Relaxed crystal structures

Zn5Al6SiO16 (P2/m), relaxed in HSE06:
{"group": "P2/m", "cell": {"a": 5.777, "b": 5.706, "c": 8.069, "beta": 89.21}, "sites": [["Zn", "1c", 0, 0, 0.5], ["Si", "1g", 0.5, 0, 0.5], ["Al", "1b", 0, 0.5, 0], ["Al", "1e", 0.5, 0.5, 0], ["Al", "4o", 0.2554, 0.2501, 0.7511], ["Zn", "2m", 0.2408, 0, 0.1255], ["Zn", "2n", 0.2533, 0.5, 0.3738], ["O", "2m", 0.9517, 0, 0.2472], ["O", "2m", 0.513, 0, 0.2738], ["O", "4o", 0.2515, 0.2802, 0.9872], ["O", "2n", 0.5272, 0.5, 0.2324], ["O", "2n", 0.9681, 0.5, 0.2405], ["O", "4o", 0.2811, 0.2223, 0.5161]]}

Zn7Be5Si6O24 (P1), relaxed in HSE06:
{"group": "P1", "cell": {"a": 8.22, "b": 8.246, "c": 8.236, "alpha": 107.69, "beta": 108.05, "gamma": 107.98}, "sites": [["Zn", "1a", 0.1121, 0.2821, 0.8788], ["Zn", "1a", 0.8791, 0.1041, 0.2788], ["Zn", "1a", 0.2767, 0.8806, 0.1097], ["Zn", "1a", 0.5707, 0.3874, 0.7894], ["Zn", "1a", 0.7984, 0.5572, 0.397], ["Zn", "1a", 0.3971, 0.8026, 0.5747], ["Zn", "1a", 0.4474, 0.6123, 0.203], ["Be", "1a", 0.2091, 0.4386, 0.6109], ["Be", "1a", 0.6188, 0.2004, 0.4383], ["Be", "1a", 0.9083, 0.7161, 0.121], ["Be", "1a", 0.129, 0.9093, 0.722], ["Be", "1a", 0.7331, 0.1246, 0.9095], ["Si", "1a", 0.7749, 0.9563, 0.5584], ["Si", "1a", 0.5541, 0.7625, 0.9401], ["Si", "1a", 0.9571, 0.5465, 0.7608], ["Si", "1a", 0.234, 0.0558, 0.464], ["Si", "1a", 0.4731, 0.2158, 0.0464], ["Si", "1a", 0.0497, 0.4652, 0.2344], ["O", "1a", 0.7462, 0.0784, 0.437], ["O", "1a", 0.4404, 0.7624, 0.0683], ["O", "1a", 0.0913, 0.4376, 0.7427], ["O", "1a", 0.2393, 0.9355, 0.5888], ["O", "1a", 0.5977, 0.2308, 0.9267], ["O", "1a", 0.9211, 0.5813, 0.2319], ["O", "1a", 0.997, 0.0219, 0.6928], ["O", "1a", 0.6979, 0.9826, 0.0083], ["O", "1a", 0.0153, 0.6754, 0.9831], ["O", "1a", 0.2933, 0.2767, 0.6006], ["O", "1a", 0.6104, 0.28, 0.2708], ["O", "1a", 0.267, 0.6158, 0.3056], ["O", "1a", 0.6852, 0.7325, 0.4207], ["O", "1a", 0.3989, 0.6488, 0.7151], ["O", "1a", 0.7303, 0.3898, 0.6486], ["O", "1a", 0.0237, 0.9484, 0.28], ["O", "1a", 0.2925, 0.0072, 0.9449], ["O", "1a", 0.9603, 0.2883, 0.0244], ["O", "1a", 0.3785, 0.3605, 0.0342], ["O", "1a", 0.0534, 0.3777, 0.39], ["O", "1a", 0.3942, 0.0597, 0.3822], ["O", "1a", 0.685, 0.6519, 0.9827], ["O", "1a", 0.995, 0.6867, 0.6598], ["O", "1a", 0.6642, 0.9913, 0.6884]]}

ZnBeSiO4 (I212121), relaxed in HSE06:
{"group": "I2_12_12_1", "cell": {"a": 6.427, "b": 6.513, "c": 6.414}, "sites": [["Zn", "4a", 0.118, 0, 0.25], ["Be", "4b", 0.25, 0.6016, 0], ["Si", "4c", 0, 0.25, 0.8462], ["O", "8d", 0.289, 0.2442, 0.2975], ["O", "8d", 0.4619, 0.4513, 1.0043]]}

Zn7Be4Si5B2O24 (P1), relaxed in HSE06:
{"group": "P1", "cell": {"a": 8.148, "b": 8.119, "c": 8.094, "alpha": 107.04, "beta": 107.76, "gamma": 108.64}, "sites": [["Zn", "1a", 0.1121, 0.2821, 0.8788], ["Zn", "1a", 0.8898, 0.0927, 0.2859], ["Zn", "1a", 0.2705, 0.8538, 0.1206], ["Zn", "1a", 0.5893, 0.3854, 0.7807], ["Zn", "1a", 0.807, 0.5304, 0.4204], ["Zn", "1a", 0.4014, 0.7945, 0.5815], ["Zn", "1a", 0.4574, 0.5954, 0.2153], ["Be", "1a", 0.2048, 0.4363, 0.6252], ["Be", "1a", 0.6387, 0.1916, 0.4542], ["Be", "1a", 0.9082, 0.6959, 0.1164], ["Be", "1a", 0.7386, 0.116, 0.9173], ["Si", "1a", 0.7858, 0.9347, 0.5716], ["Si", "1a", 0.5573, 0.7527, 0.9505], ["Si", "1a", 0.2371, 0.0457, 0.4788], ["Si", "1a", 0.4729, 0.1986, 0.044], ["Si", "1a", 0.0519, 0.457, 0.24], ["B", "1a", 0.1306, 0.8882, 0.7361], ["B", "1a", 0.9694, 0.544, 0.7743], ["O", "1a", 0.7669, 0.0664, 0.4557], ["O", "1a", 0.4496, 0.756, 0.0869], ["O", "1a", 0.0887, 0.4442, 0.7548], ["O", "1a", 0.2282, 0.9159, 0.6061], ["O", "1a", 0.5945, 0.216, 0.919], ["O", "1a", 0.9178, 0.5671, 0.2386], ["O", "1a", 1.0111, -0.0012, 0.7153], ["O", "1a", 0.7025, 0.9757, 0.0196], ["O", "1a", 0.0093, 0.6526, 0.9727], ["O", "1a", 0.2931, 0.2665, 0.6146], ["O", "1a", 0.6074, 0.249, 0.2659], ["O", "1a", 0.2699, 0.6144, 0.3101], ["O", "1a", 0.6931, 0.7094, 0.4356], ["O", "1a", 0.4018, 0.6409, 0.7244], ["O", "1a", 0.7568, 0.401, 0.6493], ["O", "1a", 0.0327, 0.9348, 0.2855], ["O", "1a", 0.2847, -0.0177, 0.9368], ["O", "1a", 0.9649, 0.2767, 0.0317], ["O", "1a", 0.373, 0.3406, 0.0413], ["O", "1a", 0.0572, 0.3704, 0.4], ["O", "1a", 0.406, 0.0452, 0.4073], ["O", "1a", 0.6858, 0.6388, 0.9892], ["O", "1a", 1.016, 0.6883, 0.6814], ["O", "1a", 0.6734, 0.9757, 0.6995]]}

Zn7Be5Si6O24 (P1), relaxed in HSE06:
{"group": "P1", "cell": {"a": 8.246, "b": 8.257, "c": 8.092, "alpha": 107.33, "beta": 107.18, "gamma": 108.26}, "sites": [["Zn", "1a", 0.433, 0.613, 0.193], ["Zn", "1a", 0.2119, 0.4488, 0.5994], ["Zn", "1a", 0.6189, 0.1968, 0.4469], ["Zn", "1a", 0.5744, 0.4064, 0.814], ["Zn", "1a", 0.7997, 0.5687, 0.398], ["Zn", "1a", 0.4028, 0.8153, 0.5637], ["Zn", "1a", 0.1024, 0.2711, 0.8731], ["Be", "1a", 0.8817, 0.101, 0.2733], ["Be", "1a", 0.2779, 0.8831, 0.0941], ["Be", "1a", 0.9156, 0.7431, 0.1309], ["Be", "1a", 0.1332, 0.9077, 0.7244], ["Be", "1a", 0.7324, 0.1316, 0.9094], ["Si", "1a", 0.7831, 0.9541, 0.5497], ["Si", "1a", 0.566, 0.7934, 0.9649], ["Si", "1a", 0.9697, 0.5713, 0.7849], ["Si", "1a", 0.2252, 0.0479, 0.4465], ["Si", "1a", 0.4626, 0.219, 0.0434], ["Si", "1a", 0.0332, 0.4563, 0.2222], ["O", "1a", 0.7844, 0.0737, 0.4211], ["O", "1a", 0.4275, 0.7869, 0.0755], ["O", "1a", 0.0905, 0.4509, 0.7709], ["O", "1a", 0.2352, 0.9342, 0.5813], ["O", "1a", 0.5863, 0.2218, 0.9198], ["O", "1a", 0.9273, 0.594, 0.2308], ["O", "1a", 0.9956, 0.0112, 0.6961], ["O", "1a", 0.7242, 1.0101, 0.044], ["O", "1a", 0.0482, 0.7275, 1.0056], ["O", "1a", 0.0092, 0.9722, 0.2873], ["O", "1a", 0.2915, 0.0074, 0.9614], ["O", "1a", 0.9458, 0.2965, 0.005], ["O", "1a", 0.6729, 0.7301, 0.4145], ["O", "1a", 0.4335, 0.6955, 0.7365], ["O", "1a", 0.7466, 0.4276, 0.6903], ["O", "1a", 0.324, 0.2722, 0.5868], ["O", "1a", 0.5993, 0.3103, 0.2689], ["O", "1a", 0.2593, 0.5877, 0.313], ["O", "1a", 0.3696, 0.3619, 0.0117], ["O", "1a", 0, 0.3329, 0.346], ["O", "1a", 0.3495, 0.0064, 0.3265], ["O", "1a", 0.6865, 0.6727, 1.0066], ["O", "1a", 1.0054, 0.6867, 0.6563], ["O", "1a", 0.6687, 1.0083, 0.6765]]}
